Relaxed point defects in MgCdAgAlTe4 (I-4)

Each is one defect in a periodic cell, named by the atoms that it adds and removes. Nearby atoms may have rearranged, and its site needn't be the most stable one. Unless it was free, the lattice is the bulk crystal's, which may come from another functional.

Te in place of one Mg atom (Ag6Al6Cd6Mg5Te25, charge +2), loosely relaxed in r2SCAN:
48
Lattice="3.188 -9.564 -6.4077 3.188 9.564 -6.4077 9.564 -3.188 6.4077" pbc="T T T"
Cd 6.295 -3.25 -9.553
Te 8.068 -4.873 -8.048
Te 4.701 -1.483 -8.037
Te 11.032 -1.515 -8.042
Te 8.044 1.487 -8.029
Te 4.685 4.867 -8.016
Te 3.195 -9.537 -6.404
Ag 6.407 -6.331 -6.371
Mg 3.194 -3.179 -6.416
Mg 9.535 -3.189 -6.387
Ag 6.361 0.011 -6.374
Te 7.88 -8.069 -4.787
Te 4.874 -4.669 -4.781
Te 11.232 -4.703 -4.787
Te 7.861 -1.69 -4.778
Te 4.879 1.708 -4.764
Te 7.893 4.652 -4.75
Te 14.086 -1.544 -4.663
Te 11.227 1.698 -4.744
Te 4.993 7.919 -4.701
Cd 3.299 -0.116 -3.283
Al 6.414 -9.499 -3.165
Cd 9.546 -6.376 -3.21
Cd 3.261 -6.311 -3.152
Al 12.678 -3.263 -3.156
Al 6.4 -3.203 -3.206
Cd 9.531 -0.025 -3.214
Al 6.377 3.177 -3.183
Te 1.649 1.784 -1.765
Te 11.129 4.581 -1.75
Te 11.242 -8.052 -1.63
Te 7.883 -4.698 -1.641
Te 4.919 -1.709 -1.622
Te 11.239 -1.685 -1.649
Te 7.885 1.685 -1.637
Ag 9.49 -9.504 -0.056
Mg 6.388 -6.374 -0.019
Ag 3.276 -3.267 -0.04
Ag 9.562 -3.195 -0.033
Mg 6.388 0.009 -0.006
Mg 12.742 -0.031 -0.002
Ag 9.532 3.155 0.031
Te 11.06 -4.868 1.616
Te 8.079 -1.509 1.608
Te 11.056 1.475 1.632
Cd 6.314 -3.099 3.122
Al 9.641 -6.43 3.156
Al 9.487 0.044 3.167

Te in place of one Mg atom (Ag6Al6Cd6Mg5Te25, charge +1, atomic moments summing to 0.6 μB), loosely relaxed in r2SCAN:
48
Lattice="3.188 -9.564 -6.4077 3.188 9.564 -6.4077 9.564 -3.188 6.4077" pbc="T T T"
Al 9.623 -0.007 -9.552
Cd 6.258 -3.316 -9.531
Te 8.098 -4.881 -8.04
Te 4.68 -1.508 -8.02
Te 11.095 -1.538 -8.022
Te 8.058 1.468 -8.047
Te 4.651 4.899 -8.017
Ag 6.377 -6.355 -6.423
Mg 9.563 -3.184 -6.387
Ag 6.375 -0.003 -6.397
Mg 9.557 3.166 -6.419
Te 3.524 -9.173 -5.998
Te 7.835 -8.096 -4.802
Te 4.856 -4.709 -4.785
Te 11.23 -4.726 -4.783
Te 7.857 -1.709 -4.779
Te 4.884 1.704 -4.803
Te 11.224 1.679 -4.758
Te 7.892 4.666 -4.767
Te 14.037 -1.533 -4.573
Te 5.001 7.846 -4.614
Cd 3.248 -0.12 -3.353
Cd 9.52 -6.406 -3.234
Al 6.375 -3.223 -3.221
Cd 9.528 -0.022 -3.218
Al 6.378 3.176 -3.213
Al 12.737 3.185 -3.214
Cd 3.216 -6.311 -3.113
Al 12.644 -3.278 -3.129
Te 1.677 1.812 -1.909
Te 11.251 -8.073 -1.676
Te 7.856 -4.724 -1.657
Te 4.89 -1.7 -1.67
Te 11.276 4.712 -1.657
Te 11.207 -1.694 -1.623
Te 7.88 1.694 -1.649
Ag 9.527 -9.499 -0.055
Ag 3.261 -3.251 -0.056
Ag 9.573 3.238 -0.079
Mg 12.735 -6.407 -0.015
Ag 9.52 -3.209 -0.026
Mg 6.358 0.014 -0.039
Mg 12.735 -0.015 -0.012
Te 11.024 -4.915 1.578
Te 8.028 -1.505 1.577
Te 11.022 1.51 1.565
Al 9.498 0.025 3.098
Cd 6.4 -3.195 3.182

Ag in place of one Te atom (Ag7Al6Cd6Mg6Te23, charge +3), relaxed in r2SCAN:
48
Lattice="3.188 -9.564 -6.4077 3.188 9.564 -6.4077 9.564 -3.188 6.4077" pbc="T T T"
Te 7.906 -1.429 -11.033
Cd 6.176 -3.446 -9.593
Te 4.723 -1.462 -8.101
Te 8.081 -4.879 -8.001
Ag 7.977 -1.74 -7.96
Te 11.013 -1.382 -7.887
Te 4.681 5.097 -7.881
Mg 3.233 3.179 -6.457
Mg 3.222 -9.384 -6.42
Ag 6.311 -6.355 -6.436
Mg 3.193 -3.104 -6.419
Mg 9.671 -3.374 -6.262
Ag 6.208 -0.309 -6.149
Te 7.908 -8.003 -4.829
Te 4.898 -4.627 -4.808
Te 4.966 1.746 -4.832
Te 11.39 -4.749 -4.689
Te 8.028 -1.707 -4.722
Te 14.256 -1.609 -4.733
Te 11.322 1.787 -4.694
Te 7.821 4.884 -4.689
Al 6.842 -9.99 -3.651
Cd 2.748 -5.826 -3.51
Cd 3.224 0.059 -3.304
Cd 9.65 -6.418 -3.168
Al 6.341 -3.127 -3.192
Al 12.737 -3.083 -3.173
Al 6.423 3.214 -3.21
Cd 9.636 0.112 -3.144
Cd 9.583 6.445 -3.07
Te 7.863 -4.702 -1.745
Te 4.887 -1.585 -1.668
Te 1.555 1.709 -1.702
Te 11.328 -8.053 -1.63
Te 11.221 -1.672 -1.596
Te 7.922 1.771 -1.642
Te 11.283 4.808 -1.551
Mg 6.448 0.056 -0.062
Ag 9.454 -3.199 -0.016
Ag 9.635 3.218 -0.034
Ag 9.646 -9.415 0.051
Ag 3.222 -2.904 0.104
Mg 6.744 -5.811 0.453
Te 11.013 1.401 1.543
Te 11.058 -4.809 1.609
Te 7.997 -1.496 1.648
Al 9.547 -0.039 3.185
Al 9.594 -6.219 3.279

Ag in place of one Te atom (Ag7Al6Cd6Mg6Te23, charge -3), loosely relaxed in r2SCAN:
48
Lattice="3.188 -9.564 -6.4077 3.188 9.564 -6.4077 9.564 -3.188 6.4077" pbc="T T T"
Cd 6.402 -3.031 -9.659
Cd 6.899 2.504 -9.226
Te 11.104 -1.661 -8.22
Te 8.049 -4.833 -8.088
Te 4.74 4.828 -8.08
Te 4.819 -1.3 -7.952
Ag 6.763 0.988 -6.878
Mg 8.851 2.803 -6.803
Ag 9.453 0.198 -6.738
Ag 6.4 -6.286 -6.36
Mg 9.635 -3.179 -6.431
Mg 3.291 -3.144 -6.412
Ag 12.471 -0.05 -6.398
Ag 6.241 6.438 -6.352
Mg 15.874 -3.141 -6.306
Te 7.947 -8.06 -4.863
Te 7.786 -1.756 -4.831
Te 4.871 1.662 -4.807
Te 11.184 1.902 -4.814
Te 7.856 4.658 -4.842
Te 4.762 -4.761 -4.703
Te 11.257 -4.703 -4.704
Te 14.207 -1.586 -4.719
Te 4.909 8.263 -4.689
Cd 9.557 0.018 -3.427
Al 6.34 3.221 -3.254
Cd 9.513 -6.426 -3.21
Al 6.364 -3.323 -3.224
Al 12.782 -3.15 -3.187
Cd 3.201 0.011 -3.175
Cd 9.645 6.206 -3.243
Al 12.826 3.143 -3.149
Al 6.039 -8.891 -2.93
Te 11.162 -1.684 -1.663
Te 7.878 1.68 -1.731
Te 11.25 -8.065 -1.58
Te 7.657 -4.944 -1.569
Te 4.9 -1.739 -1.636
Te 1.482 1.703 -1.586
Te 11.319 4.658 -1.574
Ag 9.469 -3.33 -0.083
Mg 12.754 0.031 -0.05
Mg 6.406 -0.002 -0.046
Ag 9.526 3.156 -0.002
Te 11.089 -4.87 1.64
Te 8.095 -1.513 1.62
Te 11.076 1.508 1.679
Al 9.553 0.002 3.241

Ag in place of one Te atom (Ag7Al6Cd6Mg6Te23, charge +2, atomic moments summing to 0.5 μB), loosely relaxed in r2SCAN:
48
Lattice="3.188 -9.564 -6.4077 3.188 9.564 -6.4077 9.564 -3.188 6.4077" pbc="T T T"
Te 7.798 -1.352 -11.027
Cd 6.236 -3.397 -9.687
Ag 8.169 -1.552 -8.194
Te 4.724 -1.483 -8.11
Te 8.074 -4.857 -8.029
Te 10.993 -1.328 -7.88
Te 4.74 5.138 -7.825
Ag 6.335 -6.34 -6.444
Mg 3.194 -3.088 -6.412
Mg 3.259 3.196 -6.444
Mg 9.712 -3.327 -6.336
Ag 6.258 -0.361 -6.193
Te 7.808 -8.003 -4.774
Te 4.888 -4.619 -4.797
Te 4.975 1.7 -4.843
Te 11.345 -4.741 -4.672
Te 8.029 -1.746 -4.713
Te 14.21 -1.592 -4.713
Te 7.803 4.817 -4.675
Te 11.316 1.772 -4.634
Cd 2.731 -5.82 -3.494
Cd 3.19 0.068 -3.303
Cd 9.597 -6.468 -3.211
Al 6.337 -3.125 -3.171
Al 12.721 -3.105 -3.15
Al 6.39 3.173 -3.18
Cd 9.596 0.061 -3.121
Cd 9.492 6.462 -3.023
Te 7.863 -4.7 -1.726
Te 4.889 -1.547 -1.673
Te 1.533 1.715 -1.679
Te 11.323 -8.034 -1.623
Te 11.23 -1.674 -1.56
Te 7.922 1.758 -1.617
Te 11.249 4.811 -1.556
Mg 12.723 -12.562 -0.01
Ag 9.424 -3.175 0.024
Mg 6.372 0.144 0.007
Ag 9.625 3.229 0.01
Ag 9.628 -9.383 0.061
Ag 3.291 -2.77 0.252
Mg 6.797 -5.782 0.511
Te 11.026 -4.823 1.625
Te 11.005 1.38 1.553
Te 7.946 -1.479 1.678
Al 4.07 -0.957 2.27
Al 9.531 -0.041 3.198
Al 9.595 -6.234 3.332

Ag in place of one Te atom (Ag7Al6Cd6Mg6Te23, charge -2, atomic moments summing to 0.5 μB), loosely relaxed in r2SCAN:
48
Lattice="3.188 -9.564 -6.4077 3.188 9.564 -6.4077 9.564 -3.188 6.4077" pbc="T T T"
Cd 6.374 -3.097 -9.622
Cd 6.706 2.727 -9.573
Al 8.684 0.721 -9.446
Te 8.024 -4.889 -8.054
Te 11.087 -1.81 -8.141
Te 4.808 4.75 -8.125
Te 4.886 -1.252 -7.967
Ag 7.041 1.179 -7.26
Ag 9.595 0.282 -7.02
Ag 12.47 -0.047 -6.5
Mg 9.124 2.92 -6.452
Ag 6.372 -6.352 -6.352
Mg 9.642 -3.291 -6.354
Mg 15.87 -3.194 -6.378
Mg 3.308 -3.066 -6.444
Mg 3.252 3.182 -6.427
Ag 6.277 6.393 -6.4
Te 14.115 -1.666 -4.854
Te 5.046 1.628 -4.919
Te 7.847 -1.745 -4.805
Te 4.815 -4.659 -4.741
Te 11.189 1.762 -4.746
Te 7.854 4.72 -4.747
Te 4.846 8.17 -4.735
Te 7.715 -8.061 -4.612
Te 11.251 -4.801 -4.637
Cd 3.272 0.054 -3.271
Al 6.388 -3.238 -3.186
Al 12.781 -3.188 -3.199
Cd 9.518 -0.046 -3.239
Al 6.346 3.197 -3.215
Cd 9.461 -6.43 -3.115
Te 11.284 -8.052 -1.553
Te 4.871 -1.689 -1.621
Te 11.229 -1.715 -1.61
Te 1.497 1.664 -1.631
Te 7.804 1.654 -1.62
Te 11.338 4.563 -1.609
Te 7.667 -4.846 -1.511
Ag 9.455 -3.252 -0.032
Ag 9.529 3.13 0.011
Mg 6.221 0.063 0.108
Te 11.08 -4.855 1.625
Te 8.053 -1.444 1.633
Te 11.103 1.472 1.663
Al 9.688 -6.458 3.221
Cd 6.55 -3.322 3.203
Al 9.566 0.013 3.247

Ag in place of one Mg atom (Ag7Al6Cd6Mg5Te24, charge -1), relaxed in r2SCAN:
48
Lattice="3.188 -9.564 -6.4077 3.188 9.564 -6.4077 9.564 -3.188 6.4077" pbc="T T T"
Cd 6.419 -3.154 -9.642
Al 9.558 -0.043 -9.624
Cd 6.324 3.154 -9.625
Te 8.075 1.492 -8.06
Te 8.083 -4.872 -8.048
Te 4.681 -1.504 -8.047
Te 11.085 -1.508 -8.049
Te 4.681 4.887 -8.045
Ag 6.365 -6.365 -6.434
Mg 9.587 -3.19 -6.414
Ag 6.379 0.001 -6.418
Ag 12.764 -0.012 -6.395
Mg 9.554 3.175 -6.418
Ag 6.379 6.377 -6.389
Te 7.865 -8.066 -4.772
Te 4.862 -4.695 -4.764
Te 11.259 -4.688 -4.767
Te 7.877 -1.705 -4.776
Te 14.244 -1.703 -4.774
Te 4.87 1.685 -4.779
Te 11.237 1.679 -4.785
Te 7.879 4.667 -4.773
Te 4.888 8.072 -4.788
Cd 9.57 -6.389 -3.213
Al 6.364 -3.195 -3.205
Al 12.763 -3.161 -3.208
Cd 3.136 0.027 -3.193
Cd 9.562 -0.007 -3.206
Al 6.371 3.18 -3.21
Al 12.709 3.189 -3.19
Cd 9.597 6.332 -3.186
Te 4.867 -1.687 -1.652
Te 11.262 -8.07 -1.643
Te 7.871 -4.691 -1.639
Te 11.246 -1.687 -1.622
Te 1.495 1.699 -1.634
Te 7.854 1.669 -1.64
Te 11.26 4.68 -1.631
Mg 12.75 -6.378 -0.004
Ag 9.554 -3.188 0.016
Ag 0.003 0.005 -0.007
Mg 6.356 -0.01 0.005
Mg 12.75 0.018 0
Ag 9.566 3.186 -0.034
Te 11.053 -4.9 1.639
Te 8.056 -1.486 1.642
Te 11.069 1.517 1.633
Al 9.601 -0.008 3.208

Ag in place of one Al atom (Ag7Al5Cd6Mg6Te24, charge -2), relaxed in r2SCAN:
48
Lattice="3.188 -9.564 -6.4077 3.188 9.564 -6.4077 9.564 -3.188 6.4077" pbc="T T T"
Cd 6.461 -3.23 -9.514
Cd 6.35 3.18 -9.539
Te 4.649 -1.536 -8.09
Te 11.078 -1.512 -8.054
Te 8.092 1.49 -8.03
Te 4.648 4.873 -8.003
Te 8.024 -4.827 -7.917
Ag 6.327 -0.032 -6.451
Ag 6.341 -6.328 -6.368
Mg 9.502 -3.154 -6.411
Te 4.819 1.631 -4.889
Te 7.945 4.759 -4.876
Te 7.883 -8.086 -4.792
Te 11.264 -4.667 -4.824
Te 7.859 -1.656 -4.758
Te 14.262 -1.692 -4.766
Te 11.22 1.665 -4.769
Te 4.877 8.071 -4.763
Te 4.813 -4.677 -4.719
Cd 9.584 -6.371 -3.276
Cd 3.197 0.042 -3.335
Al 6.395 -9.567 -3.203
Al 6.363 -3.158 -3.208
Al 12.74 -3.205 -3.221
Al 12.715 3.149 -3.191
Ag 6.389 3.174 -3.207
Cd 9.498 0.023 -3.116
Te 7.898 -4.689 -1.696
Te 11.237 -1.722 -1.679
Te 4.867 -1.635 -1.685
Te 11.254 -8.058 -1.649
Te 1.517 1.675 -1.622
Te 11.259 4.687 -1.626
Te 7.95 1.631 -1.513
Ag 9.559 -9.559 -0.002
Mg 12.737 -6.369 0.002
Mg 6.391 -6.314 0.003
Ag 3.226 -3.153 -0.032
Ag 9.551 -3.19 -0.002
Mg 12.716 -0.076 0.008
Mg 0.014 -0.007 -0.003
Mg 6.442 -0.024 -0.011
Ag 9.623 3.139 0.038
Te 11.017 -4.924 1.64
Te 8.102 -1.495 1.68
Te 11.13 1.492 1.692
Cd 6.366 -3.235 3.123
Al 9.609 0.005 3.223

Ag in place of one Al atom (Ag7Al5Cd6Mg6Te24, charge -1, atomic moments summing to 0.7 μB), relaxed in r2SCAN:
48
Lattice="3.188 -9.564 -6.4077 3.188 9.564 -6.4077 9.564 -3.188 6.4077" pbc="T T T"
Al 9.579 -0.009 -9.598
Cd 6.355 3.178 -9.553
Cd 6.463 -3.237 -9.537
Te 4.665 -1.521 -8.076
Te 11.087 -1.509 -8.052
Te 8.085 1.494 -8.028
Te 4.662 4.873 -8.011
Te 8.024 -4.876 -7.896
Mg 9.54 -3.157 -6.415
Ag 6.329 -0.015 -6.444
Ag 6.319 -6.355 -6.348
Te 4.795 1.635 -4.862
Te 7.954 4.76 -4.859
Te 7.87 -8.087 -4.779
Te 11.269 -4.673 -4.809
Te 7.849 -1.655 -4.774
Te 14.267 -1.687 -4.772
Te 11.219 1.675 -4.771
Te 4.885 8.057 -4.755
Te 4.821 -4.673 -4.732
Cd 9.581 -6.38 -3.265
Cd 3.171 0.011 -3.312
Al 6.365 -3.168 -3.209
Al 12.745 -3.19 -3.229
Ag 6.39 3.178 -3.222
Al 12.718 3.152 -3.189
Cd 9.492 0.043 -3.15
Te 11.254 -8.059 -1.651
Te 7.903 -4.686 -1.7
Te 11.214 -1.715 -1.69
Te 4.878 -1.642 -1.683
Te 1.514 1.67 -1.628
Te 11.26 4.69 -1.628
Te 7.951 1.679 -1.489
Ag 9.558 -9.555 0.002
Mg 12.733 -6.372 -0.004
Mg 6.395 -6.312 -0.017
Ag 3.226 -3.155 -0.035
Ag 9.549 -3.196 -0.002
Mg 12.719 -0.073 -0.034
Mg 0.016 -0.013 0.001
Mg 6.413 -0.015 -0.001
Ag 9.648 3.155 0.063
Te 11.013 -4.927 1.63
Te 8.099 -1.487 1.658
Te 11.136 1.474 1.684
Cd 6.383 -3.218 3.133
Al 9.592 -0.003 3.225

Mg in place of one Te atom (Ag6Al6Cd6Mg7Te23, charge +2), relaxed in r2SCAN:
48
Lattice="3.188 -9.564 -6.4077 3.188 9.564 -6.4077 9.564 -3.188 6.4077" pbc="T T T"
Cd 6.526 -3.353 -9.757
Al 9.49 0.143 -9.402
Mg 6.808 0.396 -9.089
Te 4.768 -1.521 -8.188
Te 8.113 -4.895 -8.015
Te 11.099 -1.39 -7.936
Te 4.623 4.968 -7.944
Ag 6.474 -6.458 -6.408
Mg 9.628 -3.184 -6.431
Mg 3.262 -3.134 -6.372
Ag 6.119 -0.249 -6.168
Te 4.991 -4.668 -4.827
Te 11.272 -4.699 -4.783
Te 7.936 -1.721 -4.764
Te 4.915 1.755 -4.796
Te 4.975 8.048 -4.769
Te 7.868 -8.082 -4.676
Te 14.404 -1.755 -4.675
Te 11.337 1.636 -4.707
Te 7.87 4.764 -4.702
Cd 2.859 -5.832 -3.522
Cd 9.617 -6.425 -3.215
Al 12.67 -3.177 -3.202
Al 6.393 -3.149 -3.165
Cd 3.22 0.041 -3.231
Cd 9.54 0.01 -3.165
Al 6.43 3.183 -3.161
Te 7.88 -4.733 -1.68
Te 11.371 -8.011 -1.621
Te 11.223 -1.716 -1.617
Te 4.914 -1.627 -1.65
Te 1.553 1.698 -1.633
Te 7.891 1.685 -1.6
Te 11.213 4.748 -1.641
Ag 3.297 -3.175 -0.065
Mg 0.121 -0.077 -0.077
Ag 9.724 -9.495 0.013
Ag 9.516 -3.241 0.014
Mg 12.713 -0.035 -0.004
Ag 9.594 3.197 -0.01
Mg 6.375 0.029 0.064
Mg 6.675 -6.057 0.366
Te 11.093 -4.869 1.643
Te 8.095 -1.482 1.642
Te 11.061 1.484 1.607
Al 9.548 -6.296 3.241
Al 9.608 -0.011 3.214
Cd 6.358 -3.042 3.255

Mg in place of one Te atom (Ag6Al6Cd6Mg7Te23, charge +4), relaxed in r2SCAN:
48
Lattice="3.188 -9.564 -6.4077 3.188 9.564 -6.4077 9.564 -3.188 6.4077" pbc="T T T"
Cd 6.392 -3.572 -9.598
Mg 6.454 0.018 -9.372
Te 4.639 -1.599 -8.164
Te 8.147 -4.936 -7.968
Te 4.59 5.031 -7.852
Te 11.202 -1.384 -7.796
Ag 6.368 -6.405 -6.451
Mg 9.546 -3.169 -6.389
Mg 3.174 -3.191 -6.271
Ag 5.982 -0.324 -6.162
Te 7.962 -8.004 -4.802
Te 4.966 -4.685 -4.784
Te 11.237 -4.669 -4.803
Te 7.888 -1.672 -4.767
Te 4.953 1.804 -4.844
Te 14.366 -1.698 -4.632
Te 11.332 1.702 -4.635
Te 7.878 4.881 -4.61
Te 4.919 8.092 -4.593
Al 7.057 -9.988 -3.526
Cd 2.744 -5.69 -3.51
Cd 3.274 0.059 -3.315
Cd 9.682 -6.385 -3.164
Al 12.576 -3.164 -3.185
Al 6.378 -3.13 -3.158
Cd 9.552 0.001 -3.174
Al 6.454 3.186 -3.178
Te 11.41 -8.009 -1.653
Te 7.83 -4.777 -1.725
Te 4.904 -1.583 -1.657
Te 1.596 1.707 -1.716
Te 11.16 -1.729 -1.583
Te 7.958 1.73 -1.645
Te 11.265 4.765 -1.517
Ag 3.39 -3.225 -0.114
Mg 0.148 0.068 -0.111
Ag 9.423 -3.299 -0.014
Mg 6.485 0.045 -0.049
Mg 12.687 -0.05 -0.013
Ag 9.552 3.239 0.01
Ag 9.76 -9.279 0.074
Mg 6.788 -5.848 0.529
Te 8.064 -1.5 1.632
Te 11.009 1.479 1.557
Te 11.057 -4.832 1.66
Al 9.6 -0.034 3.169
Al 9.565 -6.245 3.304
Cd 6.48 -3.073 3.36

Mg in place of one Te atom (Ag6Al6Cd6Mg7Te23, charge -2), relaxed in r2SCAN:
48
Lattice="3.188 -9.564 -6.4077 3.188 9.564 -6.4077 9.564 -3.188 6.4077" pbc="T T T"
Cd 6.436 -3.135 -9.731
Al 9.268 -0.005 -9.64
Mg 7.089 1.044 -8.424
Te 4.436 4.778 -8.224
Te 8.069 -4.839 -8.061
Te 4.901 -1.311 -8.069
Te 11.067 -1.368 -8.027
Ag 6.386 6.029 -6.697
Mg 8.916 2.777 -6.603
Mg 9.682 -3.182 -6.465
Mg 3.284 -3.013 -6.473
Ag 6.422 -6.383 -6.397
Mg 15.89 -3.241 -6.337
Ag 12.889 -0.005 -6.247
Ag 7.412 0.716 -5.8
Te 4.974 7.854 -5.056
Te 4.917 -4.556 -4.9
Te 11.168 1.793 -4.922
Te 7.845 -8.134 -4.781
Te 4.865 1.638 -4.762
Te 11.263 -4.735 -4.745
Te 8.002 -1.8 -4.724
Te 7.894 4.688 -4.742
Te 14.461 -1.649 -4.554
Al 12.801 -3.178 -3.252
Cd 9.652 0.049 -3.302
Al 12.632 3.227 -3.275
Cd 9.481 -6.421 -3.197
Al 6.447 -3.255 -3.228
Cd 3.149 0.02 -3.162
Al 6.35 3.212 -3.23
Cd 9.471 6.482 -3.183
Cd 4.041 -5.742 -2.37
Te 4.897 -1.753 -1.677
Te 7.847 1.652 -1.686
Te 11.179 4.751 -1.671
Te 11.302 -8 -1.607
Te 7.673 -4.928 -1.568
Te 11.201 -1.767 -1.65
Te 1.446 1.691 -1.576
Ag 9.444 -3.332 -0.09
Mg 12.718 -0.062 -0.014
Mg 6.348 -0.016 -0.014
Ag 9.556 3.151 -0.041
Te 11.062 -4.853 1.632
Te 8.073 -1.5 1.613
Te 11.063 1.466 1.643
Al 9.547 0.001 3.227

Mg in place of one Te atom (Ag6Al6Cd6Mg7Te23, charge -4), loosely relaxed in r2SCAN:
48
Lattice="3.188 -9.564 -6.4077 3.188 9.564 -6.4077 9.564 -3.188 6.4077" pbc="T T T"
Cd 6.381 -3.076 -9.754
Al 9.151 0.441 -9.477
Cd 7.222 2.18 -8.477
Te 4.827 4.77 -8.172
Te 8.029 -4.826 -8.132
Te 4.466 -1.648 -8.149
Te 11.057 -1.45 -8.126
Ag 6.175 0.164 -6.901
Mg 8.857 0.5 -6.791
Mg 9.541 -3.09 -6.516
Mg 3.26 3.241 -6.535
Ag 6.339 6.298 -6.428
Ag 6.393 -6.23 -6.331
Mg 3.233 -3.321 -6.285
Mg 15.86 -3.139 -6.309
Ag 12.632 -0.096 -6.251
Te 7.693 -1.689 -4.893
Te 11.245 1.958 -4.884
Te 4.905 8.105 -4.865
Te 7.899 -8.073 -4.848
Te 11.151 -4.676 -4.844
Te 4.86 1.681 -4.797
Te 7.953 4.728 -4.736
Te 4.754 -4.856 -4.57
Te 14.317 -1.628 -4.62
Cd 9.569 0.091 -3.53
Al 6.366 -3.301 -3.251
Al 12.708 -3.167 -3.32
Al 6.374 3.234 -3.281
Cd 9.518 -6.43 -3.228
Cd 3.237 0.064 -3.115
Cd 9.586 6.352 -3.055
Te 11.216 -1.588 -1.776
Te 7.88 1.679 -1.748
Te 11.213 -8.113 -1.594
Te 7.997 -4.612 -1.616
Te 4.935 -1.713 -1.62
Te 1.476 1.74 -1.563
Te 11.346 4.675 -1.581
Mg 6.091 -6.278 -0.424
Ag 9.691 -3.098 0.036
Mg 6.414 0.028 -0.027
Ag 9.529 3.193 -0.044
Te 11.058 1.468 1.59
Te 11.173 -4.824 1.678
Te 8.078 -1.488 1.656
Al 9.563 0.017 3.232
Al 9.685 -6.42 3.258

Mg in place of one Te atom (Ag6Al6Cd6Mg7Te23, charge +3, atomic moments summing to 0.3 μB), relaxed in r2SCAN:
48
Lattice="3.188 -9.564 -6.4077 3.188 9.564 -6.4077 9.564 -3.188 6.4077" pbc="T T T"
Cd 6.448 -3.462 -9.698
Mg 6.76 0.138 -9.279
Te 4.743 -1.541 -8.185
Te 8.118 -4.908 -7.997
Te 11.126 -1.394 -7.853
Te 4.59 5.004 -7.892
Ag 6.432 -6.435 -6.418
Mg 9.586 -3.195 -6.391
Mg 3.238 -3.151 -6.345
Ag 6.085 -0.266 -6.175
Te 4.987 -4.663 -4.81
Te 11.267 -4.693 -4.78
Te 7.922 -1.687 -4.761
Te 4.935 1.779 -4.819
Te 4.934 7.996 -4.769
Te 7.883 -8.051 -4.705
Te 11.345 1.667 -4.669
Te 7.874 4.808 -4.653
Te 14.44 -1.728 -4.627
Cd 2.79 -5.715 -3.53
Cd 3.24 0.055 -3.278
Al 6.527 -9.664 -3.197
Cd 9.637 -6.407 -3.182
Al 12.653 -3.166 -3.199
Al 6.388 -3.125 -3.163
Cd 9.546 0.019 -3.156
Al 6.434 3.181 -3.16
Te 7.862 -4.734 -1.7
Te 4.904 -1.598 -1.659
Te 1.579 1.711 -1.674
Te 11.382 -8.012 -1.628
Te 11.203 -1.725 -1.612
Te 7.898 1.693 -1.605
Te 11.217 4.764 -1.598
Ag 3.365 -3.227 -0.107
Mg 0.118 0 -0.115
Ag 9.486 -3.261 0.007
Mg 12.696 -0.052 -0.006
Mg 6.4 0.026 0.038
Ag 9.565 3.213 -0.013
Ag 9.751 -9.421 0.056
Mg 6.77 -5.919 0.475
Te 11.082 -4.857 1.645
Te 8.077 -1.494 1.643
Te 11.023 1.472 1.573
Al 9.597 -0.02 3.196
Al 9.554 -6.263 3.271
Cd 6.387 -3.035 3.3

Mg in place of one Te atom (Ag6Al6Cd6Mg7Te23, charge -1, atomic moments summing to 0.4 μB), relaxed in r2SCAN:
48
Lattice="3.188 -9.564 -6.4077 3.188 9.564 -6.4077 9.564 -3.188 6.4077" pbc="T T T"
Cd 6.44 -3.151 -9.717
Al 9.328 -0.068 -9.587
Mg 7.004 0.988 -8.632
Te 4.415 4.787 -8.256
Te 8.057 -4.833 -8.016
Te 11.117 -1.405 -8.01
Te 4.919 -1.321 -8.035
Ag 6.359 6.041 -6.704
Mg 8.97 2.834 -6.623
Ag 6.407 -6.402 -6.372
Mg 9.698 -3.19 -6.449
Mg 3.306 -3.066 -6.442
Mg 3.18 9.49 -6.37
Ag 7.198 0.712 -5.89
Te 11.151 1.754 -4.959
Te 4.994 7.847 -5.023
Te 4.91 -4.607 -4.813
Te 8.015 -1.716 -4.771
Te 4.845 1.713 -4.754
Te 7.878 4.683 -4.754
Te 7.825 -8.138 -4.73
Te 11.267 -4.734 -4.724
Te 14.504 -1.683 -4.547
Al 6.458 -3.196 -3.253
Cd 9.493 -6.424 -3.178
Al 12.818 -3.197 -3.232
Cd 3.159 -0.025 -3.181
Cd 9.667 0.056 -3.242
Al 6.346 3.241 -3.187
Cd 3.972 -5.709 -2.255
Te 11.221 -1.765 -1.651
Te 4.897 -1.742 -1.672
Te 7.84 1.66 -1.671
Te 11.19 4.726 -1.678
Te 11.325 -8.011 -1.603
Te 7.689 -4.869 -1.596
Te 1.481 1.674 -1.605
Ag 9.439 -3.289 -0.093
Mg 6.33 0.001 0.01
Mg 12.69 -0.026 -0.028
Ag 9.545 3.161 -0.033
Ag 9.747 -9.581 0.149
Te 11.055 -4.856 1.586
Te 8.073 -1.491 1.608
Te 11.058 1.485 1.645
Al 9.427 -6.323 3.079
Cd 6.325 -3.111 3.206
Al 9.56 -0.007 3.221
